Relaxed point defects in BiAuO3 (Pbcm)

Each is one defect in a periodic cell, named by the atoms that it adds and removes. Nearby atoms may have rearranged, and its site needn't be the most stable one. Unless it was free, the lattice is the bulk crystal's, which may come from another functional.

One Bi vacancy (Au16Bi15O48, charge -3), loosely relaxed in r2SCAN:
79
Lattice="-8.1138 0 5.5992 8.1138 0 5.5992 0 13.0604 0" pbc="T T T"
Au 0.272 2.229 1.401
Bi -1.153 5.506 1.392
Au -0.317 8.737 1.394
Bi 1.193 12.149 1.519
O 3.443 3.432 2.729
O 3.068 11.926 2.684
O 0.897 0.949 2.758
O -3.085 0.955 2.761
O -0.713 3.308 2.786
O -2.978 5.551 2.841
O -1.085 7.493 2.75
O 2.98 7.5 2.763
O 0.678 9.722 2.822
O -3.406 9.757 2.831
O 1.112 5.533 2.852
O -1.098 12.041 2.872
Bi -1.008 0.902 4.199
Bi -5.189 0.969 4.198
Au -3.749 4.313 4.198
Au 0.324 4.291 4.2
Au 4.419 4.355 4.198
Bi -2.92 7.549 4.201
Bi 1.18 7.533 4.199
Bi 5.233 7.586 4.2
Au -4.398 10.84 4.201
Au -0.338 10.777 4.2
Au 3.734 10.823 4.2
O 1.112 5.533 5.547
O -1.095 12.042 5.529
O -5.162 12.123 5.521
O 6.992 12.092 5.51
O 0.891 0.946 5.643
O -3.086 0.954 5.634
O -4.757 3.313 5.627
O -0.713 3.307 5.614
O 7.45 3.364 5.615
O -7.009 5.584 5.57
O -2.977 5.55 5.555
O 5.168 5.603 5.567
O -5.106 7.526 5.606
O -1.088 7.495 5.649
O 2.978 7.501 5.64
O 7.03 7.503 5.636
O -7.441 9.746 5.571
O 0.679 9.723 5.576
O -3.405 9.757 5.569
O 4.732 9.756 5.586
O -7.022 0.966 5.694
O 5.267 0.983 5.745
O 3.442 3.432 5.667
O 3.066 11.926 5.714
Bi 1.192 12.146 6.882
Bi 5.129 12.13 6.944
Au -3.75 2.243 7.006
Au 0.268 2.23 6.999
Au 4.361 2.244 6.989
Bi -5.197 5.46 7.022
Bi -1.151 5.507 7.007
Bi 2.916 5.459 6.974
Au -4.376 8.747 6.997
Au -0.319 8.739 7.004
Au 3.736 8.747 7.005
Bi -2.984 12.132 7.055
O -2.837 0.985 8.247
O 1.093 0.966 8.302
O 3.355 3.312 8.37
O -0.665 3.366 8.385
O -2.944 5.605 8.43
O 1.1 5.585 8.427
O -1.082 7.503 8.362
O 3.007 7.523 8.393
O 0.672 9.745 8.428
O -3.38 9.755 8.415
O -1.123 12.091 8.489
O 2.949 12.12 8.48
Bi -1.2 0.96 9.799
Au 0.331 4.359 9.8
Bi 1.196 7.577 9.799
Au -0.334 10.823 9.8

One Au vacancy (Au15Bi16O48, charge -3), loosely relaxed in r2SCAN:
79
Lattice="-8.1138 0 5.5992 8.1138 0 5.5992 0 13.0604 0" pbc="T T T"
Bi -1.123 5.079 1.399
Au -0.378 8.7 1.4
Bi 1.124 12.189 1.401
O -2.889 0.985 2.697
O 2.917 7.477 2.742
O 3.372 3.316 2.772
O -2.977 5.522 2.823
O 1.032 5.54 2.836
O -1.051 7.472 2.812
O 0.593 9.711 2.833
O -3.392 9.776 2.812
O -1.102 12.088 2.819
O 3.125 12.099 2.779
O 1.041 0.752 2.894
O -0.799 3.3 2.887
Bi -0.989 1.174 3.963
Bi 2.842 0.937 4.125
Bi -2.876 7.518 4.134
Au -3.749 4.311 4.197
Au 0.255 4.332 4.224
Au 4.366 4.311 4.199
Bi 1.113 7.533 4.16
Au -4.342 10.828 4.238
Au -0.345 10.845 4.199
Au 3.771 10.828 4.164
Bi -5.272 0.936 4.274
Bi 5.238 7.518 4.266
O -7.077 0.742 5.498
O 7.322 3.298 5.51
O -2.987 5.573 5.55
O 2.957 12.113 5.463
O -4.743 3.315 5.625
O -0.71 3.309 5.632
O 3.383 3.299 5.621
O -7.077 5.54 5.556
O 5.138 5.522 5.573
O 1.099 5.58 5.551
O 2.976 7.511 5.645
O 7.062 7.473 5.587
O -7.52 9.713 5.568
O -3.361 9.7 5.579
O 0.635 9.811 5.604
O 4.721 9.777 5.59
O -4.985 12.101 5.623
O 7.009 12.088 5.58
O -0.939 12.16 5.57
O -2.909 1.022 5.666
O 1.103 1.032 5.665
O 5.222 0.982 5.701
O -5.2 7.479 5.662
O -1.102 7.497 5.654
Au 4.398 2.245 6.998
Au -3.72 2.256 6.999
Au 0.324 2.279 6.997
Bi -5.264 5.487 6.998
Bi -1.193 5.545 6.999
Bi 2.892 5.536 6.998
Au -4.385 8.716 7.002
Au -0.361 8.768 7
Au 3.727 8.754 7.001
Bi 1.064 12.141 7
Bi 5.224 12.099 6.999
Bi -2.825 12.232 6.999
O -2.907 1.023 8.331
O 1.105 1.034 8.33
O -1.101 7.496 8.346
O -0.711 3.309 8.363
O 3.383 3.3 8.375
O -2.988 5.575 8.446
O 1.092 5.584 8.44
O 2.978 7.509 8.357
O -3.361 9.7 8.423
O 0.635 9.812 8.394
O -0.941 12.16 8.43
O 2.955 12.111 8.539
Au 0.256 4.333 9.769
Bi 1.113 7.533 9.839
Au -0.346 10.845 9.802
Bi -0.991 1.174 10.034

One interstitial O atom (Au16Bi16O49, charge -2), loosely relaxed in r2SCAN:
81
Lattice="-8.1138 0 5.5992 8.1138 0 5.5992 0 13.0604 0" pbc="T T T"
Au 0.298 2.227 1.4
Bi -1.168 5.517 1.407
Au -0.249 8.666 1.372
Bi 1.122 12.103 1.403
O 1.111 0.951 2.702
O -1.08 7.472 2.736
O 0.819 9.639 2.741
O -0.996 11.96 2.686
O -2.983 0.921 2.764
O -0.655 3.319 2.785
O 3.394 3.359 2.791
O -2.968 5.567 2.836
O 1.11 5.573 2.819
O 3.012 7.501 2.772
O -3.41 9.795 2.803
O 2.915 12.099 2.867
Au -0.305 10.67 4.039
Bi -5.197 0.927 4.161
Bi 2.925 0.953 4.177
Au -3.714 4.33 4.203
Au 0.349 4.341 4.177
Au 4.418 4.339 4.205
Bi -2.899 7.579 4.198
Bi 1.214 7.564 4.196
Bi 5.214 7.59 4.192
Au -4.419 10.845 4.189
Au 3.712 10.856 4.196
Bi -1.167 0.971 4.556
O -1.162 11.847 5.308
O -3.229 1.018 5.539
O -2.961 5.595 5.545
O 1.12 5.57 5.547
O 0.668 9.696 5.516
O -5.203 12.109 5.504
O 7.045 12.077 5.522
O 2.955 12.151 5.508
O -7.128 0.954 5.624
O 1.171 1.129 5.635
O -0.63 3.333 5.59
O 3.467 3.319 5.633
O 7.428 3.272 5.594
O -4.747 3.37 5.629
O -7.01 5.577 5.584
O 5.132 5.584 5.575
O -5.113 7.503 5.622
O -1.111 7.497 5.643
O 2.998 7.497 5.638
O 7.013 7.474 5.627
O -7.359 9.679 5.581
O -3.42 9.752 5.554
O 4.711 9.795 5.582
O 5.225 0.963 5.676
O -1.072 0.573 6.801
Au 4.439 2.221 7.013
Au -3.81 2.263 7.001
Au 0.459 2.422 7.013
Bi -5.214 5.523 6.993
Bi 2.91 5.489 6.99
Bi -1.169 5.562 7.004
Au -0.32 8.74 6.978
Au -4.379 8.758 6.995
Au 3.73 8.763 6.992
Bi 5.235 12.084 7.022
Bi -2.761 12.231 7.006
Bi 0.856 12.316 6.966
O 1.113 1.063 8.339
O -1.097 7.51 8.337
O 2.996 7.499 8.349
O -3.143 0.992 8.415
O -0.638 3.345 8.411
O 3.438 3.295 8.383
O 0.682 9.712 8.421
O -3.407 9.758 8.429
O -2.946 5.597 8.451
O 1.107 5.573 8.466
O -1.053 11.962 8.536
O 2.922 12.111 8.453
Bi -1.15 0.969 9.741
Au 0.336 4.338 9.827
Bi 1.203 7.561 9.782
Au -0.303 10.734 9.849

One interstitial Bi atom (Au16Bi17O48, charge +3), loosely relaxed in r2SCAN:
81
Lattice="-8.1138 0 5.5992 8.1138 0 5.5992 0 13.0604 0" pbc="T T T"
Au 0.319 2.243 1.4
Bi -1.2 5.528 1.4
Au -0.446 8.775 1.399
Bi 1.094 11.985 1.399
O -3.015 1.001 2.713
O 3.013 7.401 2.738
O -1.21 7.511 2.728
O 0.938 0.93 2.782
O -0.6 3.339 2.807
O 0.956 5.711 2.797
O 0.586 9.813 2.776
O 3.139 3.167 2.854
O -3.088 5.505 2.872
O -3.333 9.685 2.894
O 2.822 12.019 2.908
O -1.178 12.124 2.88
Bi -1.161 0.947 4.125
Bi -2.957 7.62 4.127
Bi 1.237 7.698 4.14
Bi -5.273 0.895 4.203
Bi 2.841 0.896 4.193
Au -3.852 4.214 4.195
Au 4.266 4.215 4.208
Au 0.374 4.415 4.178
Au -4.409 10.775 4.205
Au 3.707 10.776 4.193
Au -0.357 10.877 4.195
Bi 5.158 7.619 4.271
O -4.98 3.158 5.542
O 5.026 5.504 5.536
O 1.111 5.728 5.533
O 4.781 9.689 5.508
O 0.778 9.925 5.542
O -5.296 12.02 5.487
O 6.943 12.123 5.526
O -7.174 0.929 5.619
O 1.073 0.856 5.642
O -0.424 3.269 5.604
O 7.516 3.341 5.595
O -2.901 5.239 5.62
O -7.153 5.709 5.598
O 3.078 7.585 5.574
O -0.96 7.758 5.614
O -3.426 9.718 5.587
O -7.523 9.811 5.623
O -1.104 12.132 5.554
O 3.038 12.052 5.573
O -3.198 0.822 5.658
O 5.094 0.998 5.683
O 3.235 3.349 5.675
O -5.105 7.405 5.662
O 6.911 7.511 5.664
Au -4.196 1.938 6.998
Au 0.516 2.16 7
Au 4.297 2.27 6.998
Bi -2.213 3.698 7.004
Bi -5.376 5.517 6.999
Bi 3.079 5.494 7.001
Bi -0.599 6.093 6.996
Au -4.375 8.684 7
Au 3.792 8.774 6.999
Au -0.205 8.998 6.998
Bi -2.88 12.001 7
Bi 1.209 12.009 6.997
Bi 5.131 12.145 7
O -3.19 0.828 8.339
O 3.237 3.353 8.32
O 1.071 0.854 8.355
O -0.424 3.262 8.4
O -2.887 5.243 8.391
O 3.079 7.581 8.422
O -0.96 7.756 8.378
O -3.424 9.714 8.414
O 3.037 12.048 8.42
O 1.106 5.728 8.462
O 0.777 9.925 8.455
O -1.108 12.129 8.451
Au 0.374 4.414 9.819
Au -0.356 10.875 9.807
Bi -1.161 0.944 9.873
Bi 1.235 7.697 9.858

One interstitial Bi atom (Au16Bi17O48, charge +2, atomic moments summing to 0.9 μB), loosely relaxed in r2SCAN:
81
Lattice="-8.1138 0 5.5992 8.1138 0 5.5992 0 13.0604 0" pbc="T T T"
Au 0.333 2.24 1.4
Bi -1.217 5.522 1.403
Au -0.426 8.78 1.399
Bi 1.12 12.029 1.399
O 1.009 0.922 2.748
O -3.021 1.016 2.7
O 3.007 7.393 2.749
O -1.201 7.533 2.734
O -0.616 3.338 2.792
O 0.955 5.689 2.815
O 0.61 9.791 2.787
O 3.083 3.277 2.912
O -3.06 5.53 2.858
O -3.343 9.687 2.889
O 2.864 12.037 2.891
O -1.195 12.11 2.912
Bi -2.957 7.631 4.128
Bi 1.222 7.676 4.134
Bi -5.247 0.922 4.216
Bi -1.23 0.93 4.17
Bi 2.87 0.928 4.175
Au -3.877 4.253 4.175
Au 4.242 4.263 4.234
Au 0.341 4.399 4.188
Au -4.402 10.78 4.211
Au 3.717 10.781 4.184
Au -0.32 10.867 4.204
Bi 5.16 7.631 4.272
O -5.052 3.258 5.481
O 4.769 9.691 5.513
O 0.808 9.903 5.547
O -5.264 12.037 5.497
O 6.934 12.111 5.5
O -3.083 0.757 5.585
O -7.111 0.922 5.648
O -0.483 3.263 5.618
O 7.498 3.337 5.609
O -2.921 5.211 5.641
O 5.052 5.535 5.561
O -7.156 5.688 5.585
O 1.078 5.706 5.551
O 3.064 7.584 5.575
O -0.978 7.747 5.623
O -3.435 9.69 5.578
O -7.497 9.79 5.613
O -1.005 12.121 5.587
O 3.06 12.071 5.555
O 1.133 0.891 5.657
O 5.081 1.013 5.681
O 3.221 3.386 5.694
O -5.113 7.397 5.656
O 6.927 7.534 5.654
Au -4.34 1.88 6.988
Au 0.504 2.178 7.001
Au 4.295 2.297 6.993
Bi -2.316 3.612 7.012
Bi -5.388 5.462 7.001
Bi 3.052 5.512 7.003
Bi -0.663 6.052 6.997
Au -4.385 8.666 7.001
Au 3.777 8.773 7
Au -0.194 8.979 6.998
Bi -2.848 12.045 6.998
Bi 1.217 12.041 6.994
Bi 5.133 12.154 6.997
O 1.121 0.884 8.344
O 3.226 3.385 8.3
O -3.075 0.777 8.38
O -0.48 3.254 8.393
O -2.895 5.224 8.38
O 1.073 5.706 8.447
O 3.069 7.581 8.425
O -0.977 7.746 8.37
O -3.428 9.686 8.422
O -1.02 12.117 8.424
O 3.063 12.066 8.432
O 0.806 9.902 8.451
Bi -1.222 0.928 9.827
Au 0.342 4.399 9.814
Au -0.319 10.865 9.8
Bi 1.218 7.676 9.868

One interstitial Au atom (Au17Bi16O48, charge +3), loosely relaxed in r2SCAN:
81
Lattice="-8.1138 0 5.5992 8.1138 0 5.5992 0 13.0604 0" pbc="T T T"
Au 0.283 2.258 1.396
Bi -1.334 5.637 1.398
Au -0.448 8.808 1.4
Bi 1.116 12.073 1.401
O -2.943 0.977 2.728
O 2.813 7.437 2.724
O -1.298 7.593 2.721
O 1.022 0.992 2.753
O 3.844 3.144 2.758
O -0.729 3.252 2.824
O -3.169 5.672 2.78
O 0.639 9.761 2.775
O 0.688 5.746 2.868
O -3.383 9.715 2.878
O -1.083 12.113 2.894
O 2.8 12.066 2.943
Au -3.591 4.273 4.064
Bi -5.242 0.892 4.195
Bi 2.871 0.892 4.205
Bi -1.113 0.979 4.166
Au 0.243 4.328 4.2
Bi -2.964 7.712 4.178
Bi 5.147 7.712 4.222
Au -4.427 10.807 4.206
Au -0.273 10.831 4.191
Au 3.687 10.807 4.2
Au 4.521 4.274 4.333
Bi 1.092 7.707 4.269
O -2.659 5.431 5.438
O 1.054 5.601 5.532
O -7.42 5.736 5.53
O 4.731 9.714 5.525
O -5.302 12.068 5.469
O 7.031 12.115 5.505
O -2.951 0.533 5.624
O 1.132 0.9 5.644
O -7.096 0.988 5.641
O -4.269 3.144 5.642
O -0.585 3.225 5.627
O 7.383 3.246 5.565
O 4.942 5.673 5.618
O -1.033 7.644 5.63
O 2.943 7.589 5.621
O -3.501 9.677 5.581
O -7.474 9.763 5.625
O 0.765 9.813 5.561
O -0.906 12.047 5.61
O 3.077 12.119 5.556
O 5.171 0.975 5.671
O 3.394 3.337 5.656
O -5.309 7.438 5.685
O 6.819 7.595 5.674
Au -3.574 1.748 6.999
Au 0.428 2.197 6.995
Au 4.397 2.247 6.998
Au -3.386 4.403 6.999
Bi 2.939 5.544 6.999
Bi -5.845 5.719 7.001
Bi -0.707 5.735 6.999
Au -4.505 8.681 7.002
Au 3.712 8.787 7.003
Au -0.268 8.866 7
Bi -2.661 11.758 6.999
Bi 1.208 12.055 7
Bi 5.238 12.132 6.999
O 1.135 0.906 8.349
O 3.394 3.337 8.341
O -2.955 0.531 8.373
O -0.586 3.236 8.354
O -1.032 7.641 8.367
O 2.945 7.589 8.384
O -3.501 9.681 8.42
O 0.766 9.81 8.439
O -0.907 12.046 8.389
O 1.051 5.604 8.465
O 3.07 12.118 8.451
O -2.657 5.43 8.559
Bi 1.089 7.706 9.733
Bi -1.115 0.977 9.83
Au 0.242 4.326 9.792
Au -0.273 10.831 9.808

One interstitial Au atom (Au17Bi16O48, charge +1), loosely relaxed in r2SCAN:
81
Lattice="-8.1138 0 5.5992 8.1138 0 5.5992 0 13.0604 0" pbc="T T T"
Au 0.387 2.187 1.399
Bi -1.209 5.529 1.427
Au -0.411 8.744 1.443
Bi 1.176 12.011 1.411
O -3.006 0.971 2.673
O -0.529 3.341 2.727
O 3.392 3.304 2.729
O 1.044 0.915 2.805
O -3.153 5.546 2.833
O 0.969 5.73 2.839
O -1.198 7.483 2.777
O 2.948 7.516 2.816
O 3.025 12.078 2.838
O -3.343 9.698 2.888
O 0.6 9.748 2.85
O -1.143 12.061 2.866
Bi -1.216 0.909 4.103
Au -4.134 4.29 4.066
Au 0.526 4.314 4.12
Au 4.399 4.326 4.141
Bi -5.235 0.927 4.239
Bi 2.907 0.965 4.184
Bi -2.976 7.553 4.195
Au -4.369 10.78 4.221
Au -0.359 10.836 4.227
Au 3.756 10.807 4.194
Bi 1.128 7.615 4.251
Bi 5.152 7.588 4.274
O -0.204 2.943 5.418
O -5.004 3.139 5.498
O 3.37 3.27 5.501
O -3.366 5.411 5.534
O 1.137 5.587 5.533
O -5.178 12.037 5.536
O 3.018 12.058 5.535
O -1.071 12.151 5.547
O -3.045 0.918 5.589
O 5.124 0.946 5.609
O 7.525 3.211 5.582
Au -1.899 4.011 5.591
O 5.06 5.559 5.56
O -3.395 9.732 5.615
O -7.502 9.783 5.65
O 0.656 9.816 5.619
O 4.736 9.785 5.618
O 7.034 12.128 5.577
O -7.02 0.856 5.698
O -7.126 5.609 5.655
O -5.164 7.489 5.719
O 6.962 7.477 5.699
O 2.952 7.559 5.682
O 1.327 0.837 5.81
O -1.14 7.519 5.776
Au -3.828 2.204 6.914
Au 4.328 2.222 6.917
Bi 2.953 5.561 6.941
Au -4.387 8.749 7.048
Au 3.737 8.78 7.044
Bi 1.247 11.975 7.02
Bi -2.876 12.093 7.014
Bi 5.195 12.078 6.95
Au 0.537 2.124 7.078
Bi -5.301 5.564 7.057
Au -0.334 8.847 7.06
Bi -0.884 5.811 7.368
O -2.934 1.012 8.25
O 3.163 3.217 8.209
O -0.482 3.279 8.37
O 2.998 7.557 8.421
O -3.358 9.768 8.415
O 3.035 12.024 8.429
O 1.034 0.851 8.495
O -2.895 5.653 8.474
O -1.047 7.71 8.529
O 0.695 9.84 8.457
O -1.124 12.102 8.496
O 1.141 5.659 8.551
Bi -1.149 1.008 9.783
Au 0.4 4.315 9.85
Au -0.347 10.853 9.84
Bi 1.187 7.634 9.895

One interstitial Au atom (Au17Bi16O48, charge +2, atomic moments summing to 0.9 μB), loosely relaxed in r2SCAN:
81
Lattice="-8.1138 0 5.5992 8.1138 0 5.5992 0 13.0604 0" pbc="T T T"
Au 0.3 2.239 1.396
Bi -1.323 5.603 1.4
Au -0.448 8.792 1.399
Bi 1.144 12.07 1.401
O -2.968 0.976 2.735
O 1.053 0.978 2.746
O -3.18 5.644 2.737
O 2.845 7.419 2.725
O -1.272 7.556 2.724
O -0.713 3.243 2.817
O 3.719 3.152 2.818
O 0.62 9.766 2.779
O 0.736 5.723 2.866
O -3.391 9.733 2.851
O -1.099 12.114 2.885
O 2.867 12.064 2.903
Au -3.616 4.251 4.048
Bi -5.222 0.925 4.204
Bi 2.891 0.923 4.194
Bi -1.136 0.983 4.176
Au 0.259 4.314 4.195
Bi -2.937 7.636 4.19
Bi 5.177 7.636 4.209
Au -4.416 10.798 4.209
Au -0.306 10.836 4.191
Au 3.697 10.798 4.197
Au 4.499 4.253 4.35
Bi 1.106 7.69 4.257
O -2.55 5.453 5.239
O 1.055 5.599 5.522
O -7.372 5.713 5.534
O -5.238 12.067 5.506
O 7.015 12.116 5.514
O -2.95 0.67 5.635
O 1.128 0.896 5.643
O -7.066 0.973 5.647
O -4.4 3.148 5.578
O -0.58 3.219 5.622
O 7.398 3.237 5.572
O 3.332 3.287 5.635
O -1.028 7.624 5.633
O 2.925 7.567 5.635
O -3.473 9.69 5.593
O 4.724 9.733 5.553
O -7.492 9.767 5.622
O 0.736 9.816 5.561
O -0.967 12.062 5.595
O 3.058 12.1 5.553
O 5.145 0.973 5.663
O 4.933 5.646 5.662
O -5.276 7.42 5.685
O 6.847 7.556 5.67
Au -3.6 1.913 6.998
Au 0.424 2.186 6.995
Au 4.35 2.229 6.998
Au -3.3 4.59 6.998
Bi 2.943 5.548 6.999
Bi -5.793 5.671 7.002
Bi -0.692 5.711 7
Au -4.477 8.677 7.002
Au 3.701 8.785 7.002
Au -0.283 8.862 6.999
Bi -2.748 11.862 6.999
Bi 1.205 12.061 7
Bi 5.216 12.112 7
O 1.132 0.902 8.349
O -2.952 0.67 8.362
O -0.579 3.23 8.361
O 3.332 3.286 8.361
O -1.025 7.622 8.363
O 2.927 7.567 8.37
O -3.474 9.692 8.409
O 0.736 9.813 8.439
O -0.968 12.061 8.405
O 1.054 5.602 8.476
O 3.052 12.098 8.452
O -2.548 5.456 8.761
Bi 1.104 7.688 9.745
Bi -1.138 0.982 9.82
Au 0.259 4.312 9.798
Au -0.306 10.836 9.809

O in place of one Bi atom (Au16Bi15O49, charge -1), loosely relaxed in r2SCAN:
80
Lattice="-8.1138 0 5.5992 8.1138 0 5.5992 0 13.0604 0" pbc="T T T"
Bi -1.148 5.544 1.413
Au -0.33 8.778 1.395
Bi 1.244 11.901 1.429
Au 0.356 2.267 1.513
O 3.484 3.432 2.722
O -1.117 7.488 2.697
O 3.064 11.833 2.673
O -3.217 0.898 2.785
O -0.699 3.394 2.783
O -2.977 5.531 2.83
O 1.124 5.611 2.848
O 3.023 7.496 2.77
O -3.391 9.728 2.836
O 0.603 9.842 2.81
O -1.143 12.203 2.876
O 1.125 1.092 3.014
Bi -5.339 0.944 4.191
Bi -1.447 0.978 4.192
O 1.73 1.681 4.182
Au -3.736 4.281 4.192
Au 0.312 4.385 4.194
Au 4.464 4.352 4.191
Bi -2.933 7.538 4.194
Bi 1.243 7.545 4.193
Bi 5.28 7.578 4.195
Au -4.445 10.75 4.199
Au 3.757 10.759 4.195
Au -0.392 10.917 4.194
O 1.065 1.081 5.327
O -6.997 5.528 5.521
O 1.121 5.615 5.54
O -5.246 12.02 5.499
O 6.985 12.058 5.518
O -1.151 12.201 5.51
O -3.212 0.898 5.604
O 7.516 3.168 5.588
O -4.766 3.294 5.612
O -0.707 3.399 5.606
O -2.977 5.53 5.556
O 5.186 5.618 5.56
O -5.089 7.48 5.617
O 3.029 7.497 5.609
O 7.119 7.51 5.614
O -3.382 9.731 5.557
O 4.778 9.747 5.605
O 0.599 9.83 5.57
O 3.488 3.429 5.663
O -1.128 7.486 5.695
O -7.419 9.889 5.662
O 3.068 11.844 5.713
O -6.981 0.932 5.837
O 5.258 0.962 5.754
Au 0.361 2.263 6.856
Bi 5.145 12.062 6.889
Au -3.755 2.238 6.993
Au 4.359 2.237 6.993
Bi -5.15 5.467 7.018
Bi -1.153 5.544 6.972
Bi 2.963 5.466 6.967
Au -4.358 8.731 6.987
Au 3.756 8.729 7
Au -0.329 8.774 6.993
Bi 1.246 11.907 6.958
Bi -2.968 12.066 7.099
O 1.176 0.931 8.104
O -2.856 0.964 8.234
O 0.697 9.881 8.327
O -0.578 3.155 8.395
O 3.348 3.294 8.374
O -2.938 5.622 8.419
O -0.99 7.506 8.378
O 3.018 7.473 8.36
O -3.336 9.742 8.388
O 1.128 5.526 8.468
O 2.854 12.015 8.502
O -1.115 12.06 8.457
Bi -1.238 0.992 9.798
Au 0.403 4.226 9.792
Bi 1.194 7.44 9.791
Au -0.326 10.84 9.791

O in place of one Bi atom (Au16Bi15O49, charge -3), loosely relaxed in r2SCAN:
80
Lattice="-8.1138 0 5.5992 8.1138 0 5.5992 0 13.0604 0" pbc="T T T"
Au 0.279 2.222 1.389
Bi -1.143 5.497 1.372
Au -0.313 8.741 1.406
Bi 1.244 12.136 1.525
O -3.075 0.945 2.73
O 0.905 0.927 2.72
O 3.434 3.423 2.701
O 2.991 7.529 2.73
O 3.14 11.869 2.702
O -0.699 3.31 2.782
O -2.992 5.551 2.786
O 1.151 5.554 2.839
O -1.056 7.494 2.773
O -3.389 9.76 2.802
O 0.654 9.75 2.837
O -1.117 12.069 2.902
Bi -1.133 0.958 4.106
Bi -5.234 0.993 4.171
Au -3.741 4.318 4.16
Au 4.425 4.349 4.159
Au 0.304 4.35 4.188
Bi -2.913 7.558 4.176
Bi 1.208 7.554 4.167
Bi 5.26 7.56 4.196
Au 3.827 10.71 4.189
Au -4.374 10.844 4.185
Au -0.305 10.848 4.23
O 0.973 1.586 5.314
O 1.874 0.513 5.472
O -7.003 5.576 5.541
O -2.965 5.574 5.502
O 1.095 5.588 5.532
O 5.221 5.586 5.514
O 4.863 9.628 5.535
O -3.362 9.748 5.524
O -5.139 12.132 5.512
O -3.097 0.975 5.578
O -4.752 3.329 5.596
O 3.469 3.441 5.647
O 7.435 3.377 5.638
O -0.775 3.466 5.64
O -5.1 7.532 5.584
O 3.027 7.476 5.602
O 7.054 7.49 5.647
O -7.421 9.729 5.577
O 0.68 9.745 5.588
O 7.051 12.07 5.555
O -0.93 12.211 5.55
O 5.261 0.95 5.713
O -7.023 0.963 5.669
O -1.121 7.508 5.665
O 3.167 11.558 5.848
Bi 1.269 12.029 6.914
Bi 5.181 12.092 6.919
Au 4.371 2.231 6.953
Au -3.749 2.253 6.967
Au 0.25 2.364 6.979
Bi -5.178 5.469 7.001
Bi -1.162 5.545 6.968
Bi 2.909 5.458 6.964
Au -0.315 8.745 7.01
Au 3.783 8.714 6.973
Au -4.339 8.752 6.957
Bi -2.96 12.133 7.057
O -2.831 0.991 8.205
O 1.063 0.996 8.204
O 3.369 3.3 8.343
O -3.283 9.759 8.329
O 1.098 5.535 8.409
O -2.98 5.592 8.363
O -1.04 7.504 8.38
O 2.982 7.521 8.351
O 0.68 9.728 8.44
O -0.74 3.264 8.483
O -1.169 12.069 8.537
O 2.958 12.138 8.491
Bi -1.193 0.964 9.764
Au 0.31 4.336 9.802
Bi 1.191 7.558 9.788
Au -0.321 10.808 9.82

O in place of one Bi atom (Au16Bi15O49, charge -5), loosely relaxed in r2SCAN:
80
Lattice="-8.1138 0 5.5992 8.1138 0 5.5992 0 13.0604 0" pbc="T T T"
Bi 1.166 11.968 1.305
Au 0.138 2.212 1.437
Au -0.288 8.751 1.403
Bi -1.152 5.461 1.517
O 3.054 11.663 2.495
O 3.645 3.503 2.701
O 0.936 0.966 2.835
O -2.94 1.069 2.804
O -1.032 7.528 2.772
O 2.92 7.469 2.751
O 0.678 9.796 2.797
O -0.787 3.338 2.863
O -2.955 5.499 2.866
O 1.107 5.459 2.857
O -3.306 9.625 2.871
O -1.048 12.168 2.892
O 2.059 1.58 3.299
Au -4.542 10.764 4.008
Au 3.76 10.716 4.139
Bi -5.392 1.041 4.157
Au 0.33 4.271 4.244
Au 4.516 4.381 4.247
Bi 1.202 7.504 4.217
Au -0.343 10.822 4.181
Bi -1.223 0.937 4.283
Au -3.727 4.311 4.255
Bi 5.342 7.594 4.257
Bi -2.862 7.746 4.302
O -5.587 12.104 5.098
O 0.656 9.688 5.516
O 6.957 12.021 5.493
O -1.155 12.053 5.507
O -3.228 0.826 5.592
O 1.191 5.504 5.554
O -6.932 5.574 5.574
O -0.995 7.421 5.648
O -4.981 7.511 5.601
O 2.986 7.526 5.621
O 7.125 7.496 5.633
O -7.42 9.828 5.617
O 4.779 9.776 5.609
O 3.042 11.866 5.566
O -7.198 0.939 5.707
O -4.766 3.319 5.669
O -0.731 3.344 5.683
O 3.477 3.434 5.67
O 7.342 3.442 5.651
O -2.978 5.471 5.692
O 5.165 5.634 5.668
O 0.855 0.983 5.786
O 5.154 0.954 5.787
O -2.97 9.512 5.768
Bi 1.268 12.194 6.841
Au -3.74 2.175 6.989
Au 4.414 2.306 7.027
Bi -5.143 5.441 7.039
Bi -1.137 5.483 7.015
Bi 2.994 5.464 6.998
Au -0.278 8.715 6.997
Au 3.796 8.718 7.002
Bi -2.95 11.951 6.986
Bi 4.95 12.205 7.04
Au 0.138 2.248 7.113
Au -4.19 8.629 7.05
O 2.988 12.956 7.877
O -2.841 0.853 8.161
O 3.381 3.382 8.382
O -0.972 7.502 8.413
O 3.036 7.486 8.364
O 0.699 9.716 8.426
O 0.737 0.993 8.533
O -0.786 3.43 8.453
O 1.162 5.57 8.49
O -2.841 5.666 8.522
O -3.23 9.651 8.464
O -1.217 11.989 8.473
Bi -1.275 0.865 9.82
Au 0.295 4.385 9.847
Bi 1.273 7.533 9.79
Au -0.365 10.766 9.774
